Relaxed structures: Rh(111) on LaGaO3(120) (orthorhombic perovskite structure)

The metal film is strained to fit the substrate, and the learned potential PET-MAD placed it. DFT then relaxed the substrate's upper half and the film's two nearest planes, with the rest of the film rigid.

The substrate's slab alone (12 Ga, 12 La and 36 O atoms), relaxed in r2SCAN+rVV10:
60
Lattice="0 5.5075 0 -13.4281 0 0 0 0 28.6419" pbc="T T F"
O -12.5 0.548 5.5
O -5.732 4.667 5.713
La -1.047 5.444 6.385
La -7.69 0.042 6.486
Ga -11.152 5.505 6.522
Ga -4.421 0.019 6.577
O -3.196 1.364 6.61
O -7.574 2.325 6.558
O -0.87 3.146 6.55
O -9.814 4.277 6.776
O -10.318 1.453 7.332
O -3.433 4.195 7.437
Ga -2.248 2.703 7.809
Ga -8.956 2.759 7.796
La -12.398 2.671 7.899
La -5.59 2.873 7.903
O -5.589 0.497 8.012
O -12.283 5.054 8.016
O -1.051 1.226 8.467
O -7.623 4.105 8.588
O -8.114 1.268 8.983
O -1.228 4.042 9.093
O -3.394 2.343 9.405
O -10.064 3.145 9.445
La -10.095 0.018 9.54
Ga -6.723 0.019 9.611
La -3.258 5.47 9.649
Ga -0.018 5.489 9.59
O -12.252 1.498 10.022
O -5.337 4.251 10.165
O -5.844 1.477 10.592
O -12.374 4.234 10.676
La -7.937 2.718 11.01
Ga -11.182 2.721 11.07
Ga -4.467 2.786 11.055
La -1.101 2.768 11.104
O -1.135 0.391 11.2
O -7.812 5.094 11.242
O -9.957 1.286 11.552
O -3.091 4.046 11.648
O -3.534 1.385 12.093
O -10.138 3.968 12.205
O -12.343 2.247 12.642
O -5.584 3.277 12.658
La -5.585 0.134 12.777
La -12.224 5.382 12.82
Ga -8.939 5.47 12.839
Ga -2.234 0.006 12.851
O -7.757 1.46 13.216
O -0.92 4.16 13.291
O -1.345 1.482 13.944
O -10.293 0.419 14.114
Ga -0.026 2.745 14.109
Ga -6.753 2.783 14.075
O -7.986 4.127 14.05
O -3.609 5.083 14.097
La -3.475 2.795 14.176
La -10.113 2.711 14.27
O -5.45 1.905 14.932
O -12.106 3.502 15.012

The substrate's slab alone (12 Ga, 12 La and 36 O atoms), relaxed in r2SCAN+rVV10:
60
Lattice="0 5.5075 0 -13.4281 0 0 0 0 28.6419" pbc="T T F"
O -12.5 0.548 5.5
O -5.732 4.667 5.713
La -1.047 5.444 6.385
La -7.69 0.042 6.486
Ga -11.152 5.505 6.522
Ga -4.421 0.019 6.577
O -3.196 1.364 6.61
O -7.574 2.325 6.558
O -0.87 3.146 6.55
O -9.814 4.277 6.776
O -10.318 1.453 7.332
O -3.433 4.195 7.437
Ga -2.248 2.703 7.809
Ga -8.956 2.759 7.796
La -12.398 2.671 7.899
La -5.59 2.873 7.903
O -5.589 0.497 8.012
O -12.283 5.054 8.016
O -1.051 1.226 8.467
O -7.623 4.105 8.588
O -8.114 1.268 8.983
O -1.228 4.042 9.093
O -3.394 2.343 9.405
O -10.064 3.145 9.445
La -10.095 0.018 9.54
Ga -6.723 0.019 9.611
La -3.258 5.47 9.649
Ga -0.018 5.489 9.59
O -12.252 1.498 10.022
O -5.337 4.251 10.165
O -5.85 1.474 10.592
O -12.371 4.236 10.662
La -7.942 2.717 11.014
Ga -11.18 2.726 11.066
Ga -4.469 2.783 11.055
La -1.099 2.771 11.114
O -1.127 0.389 11.202
O -7.811 5.094 11.242
O -9.967 1.281 11.554
O -3.084 4.038 11.657
O -3.544 1.373 12.084
O -10.136 3.965 12.197
O -12.336 2.276 12.643
O -5.593 3.27 12.656
La -5.599 0.132 12.769
La -12.226 5.406 12.781
Ga -8.945 5.458 12.843
Ga -2.235 0.007 12.856
O -7.768 1.454 13.217
O -0.891 4.182 13.308
O -1.361 1.499 13.905
O -7.989 4.127 14.05
O -10.316 0.395 14.108
Ga -0.036 2.743 14.129
Ga -6.765 2.779 14.077
O -3.608 5.076 14.101
La -3.49 2.796 14.175
La -10.136 2.695 14.271
O -5.458 1.9 14.931
O -12.117 3.356 15.124

The strained film alone (48 Rh atoms), relaxed in r2SCAN+rVV10:
48
Lattice="0 5.5075 0 -13.4281 0 0 0 0 28.6419" pbc="T T F"
Rh -11.166 0.755 17.259
Rh -6.69 0.755 17.259
Rh -2.214 0.755 17.259
Rh -13.404 2.132 17.259
Rh -8.928 2.132 17.259
Rh -4.452 2.132 17.259
Rh -11.166 3.509 17.259
Rh -6.69 3.509 17.259
Rh -2.214 3.509 17.259
Rh -13.404 4.886 17.259
Rh -8.928 4.886 17.259
Rh -4.452 4.886 17.259
Rh -9.633 0.754 19.423
Rh -5.157 0.754 19.423
Rh -0.681 0.754 19.423
Rh -11.871 2.131 19.423
Rh -7.395 2.131 19.423
Rh -2.919 2.131 19.423
Rh -9.633 3.508 19.423
Rh -5.157 3.508 19.423
Rh -0.681 3.508 19.423
Rh -11.871 4.885 19.423
Rh -7.395 4.885 19.423
Rh -2.919 4.885 19.423
Rh -12.575 0.754 21.583
Rh -8.099 0.754 21.583
Rh -3.623 0.754 21.583
Rh -10.337 2.131 21.583
Rh -5.861 2.131 21.583
Rh -1.385 2.131 21.583
Rh -12.575 3.508 21.583
Rh -8.099 3.508 21.583
Rh -3.623 3.508 21.583
Rh -10.337 4.885 21.583
Rh -5.861 4.885 21.583
Rh -1.385 4.885 21.583
Rh -11.083 0.754 23.77
Rh -6.607 0.754 23.77
Rh -2.131 0.754 23.77
Rh -13.321 2.131 23.77
Rh -8.845 2.131 23.77
Rh -4.369 2.131 23.77
Rh -11.083 3.508 23.77
Rh -6.607 3.508 23.77
Rh -2.131 3.508 23.77
Rh -13.321 4.885 23.77
Rh -8.845 4.885 23.77
Rh -4.369 4.885 23.77
